Relaxed point defects in RbGaSe2 (I4/mcm)

Each is one defect in a periodic cell, named by the atoms that it adds and removes. Nearby atoms may have rearranged, and its site needn't be the most stable one. Unless it was free, the lattice is the bulk crystal's, which may come from another functional.

One Rb vacancy (Ga32Rb31Se64, charge -1), relaxed in r2SCAN:
127
Lattice="0 16.6141 0 -16.6141 0 0 -8.3071 8.3071 13.1879" pbc="T T T"
Se -13.651 1.317 0.027
Se -1.316 2.97 0.029
Se -2.887 7.032 -0.001
Se -13.726 9.58 0.006
Se -15.298 13.646 0.016
Se -2.965 15.298 0.028
Rb -12.445 4.175 1.649
Ga -8.303 4.163 1.645
Rb -8.304 8.304 1.65
Ga -16.613 12.421 1.648
Rb -12.445 12.446 1.65
Ga -8.306 12.45 1.647
Rb -8.306 16.611 1.647
Ga -16.61 4.201 1.652
Rb -4.172 4.173 1.65
Rb -16.612 8.305 1.653
Ga -12.446 8.303 1.654
Ga -4.164 8.301 1.652
Rb -4.176 12.443 1.65
Ga -12.422 16.613 1.651
Ga -4.201 16.609 1.654
Se -7.032 2.887 3.299
Se -15.298 2.962 3.273
Se -9.573 5.441 3.305
Se -17.9 5.471 3.309
Se -13.72 7.035 3.312
Se -5.445 7.036 3.313
Se -11.168 9.574 3.31
Se -2.892 9.577 3.303
Se -15.33 11.145 3.306
Se -7.04 11.173 3.31
Se -17.931 13.652 3.272
Se -9.582 13.727 3.297
Se -13.65 15.297 3.28
Se -5.473 15.329 3.313
Se -11.144 17.898 3.304
Se -2.969 17.927 3.276
Rb -16.617 16.615 4.324
Rb -12.446 4.149 4.947
Ga -16.584 4.19 4.927
Rb -4.151 4.16 4.947
Ga -16.646 12.423 4.926
Rb -12.459 12.447 4.947
Rb -4.161 12.459 4.947
Ga -12.42 16.584 4.93
Rb -8.31 16.617 4.949
Ga -4.193 16.644 4.933
Ga -8.3 4.161 4.958
Rb -16.615 8.31 4.951
Ga -12.446 8.304 4.969
Rb -8.309 8.309 5.038
Ga -4.165 8.311 4.964
Ga -8.318 12.455 4.959
Se -15.352 13.724 6.543
Se -17.875 19.504 6.548
Se -7.028 5.441 6.613
Se -15.318 5.455 6.601
Se -19.497 7.03 6.604
Se -11.174 7.036 6.628
Se -13.728 9.581 6.611
Se -5.438 9.576 6.627
Se -17.91 11.159 6.604
Se -9.586 11.176 6.619
Se -7.032 13.738 6.596
Se -11.159 15.317 6.607
Se -19.512 15.356 6.557
Se -13.715 17.871 6.554
Se -5.455 17.91 6.608
Se -9.583 19.491 6.6
Rb -16.611 16.611 8.004
Rb -16.611 8.305 8.243
Rb -20.781 12.472 8.243
Ga -16.61 12.46 8.212
Rb -12.47 12.456 8.244
Ga -20.774 16.616 8.228
Ga -12.456 16.61 8.226
Rb -8.306 16.612 8.243
Rb -20.763 20.777 8.243
Ga -16.615 20.769 8.213
Rb -12.454 20.76 8.243
Ga -20.767 8.297 8.27
Ga -12.459 8.309 8.276
Ga -8.306 12.466 8.26
Ga -8.302 20.762 8.257
Rb -8.303 8.306 8.485
Se -22.031 7.043 9.942
Se -13.761 7.013 9.888
Se -19.468 9.599 9.878
Se -11.194 9.57 9.94
Se -15.341 11.193 9.88
Se -7.05 11.209 9.936
Se -17.887 13.746 9.857
Se -9.602 13.762 9.879
Se -22.044 15.341 9.891
Se -13.746 15.337 9.873
Se -19.484 17.893 9.87
Se -11.186 17.888 9.885
Se -15.342 19.483 9.86
Se -7.011 19.466 9.878
Se -17.888 22.035 9.878
Se -9.564 22.019 9.929
Rb -16.617 16.616 11.448
Rb -16.616 8.31 11.535
Rb -20.765 12.47 11.539
Ga -16.623 12.475 11.52
Rb -12.469 12.456 11.54
Ga -20.762 16.625 11.53
Ga -12.469 16.608 11.529
Rb -8.309 16.617 11.538
Rb -20.754 20.765 11.54
Ga -16.613 20.751 11.521
Rb -12.456 20.753 11.54
Ga -20.73 8.339 11.559
Ga -12.498 8.281 11.563
Ga -8.34 12.503 11.559
Ga -8.279 20.725 11.554
Rb -8.31 8.309 12.172
Se -13.777 9.591 13.184
Se -17.886 11.199 13.181
Se -23.635 13.781 13.178
Se -15.346 13.752 13.173
Se -19.479 15.347 13.177
Se -13.749 17.88 13.181
Se -17.882 19.474 13.18
Se -9.592 19.45 13.182
Se -15.342 22.027 13.176
Se -19.453 23.638 13.179
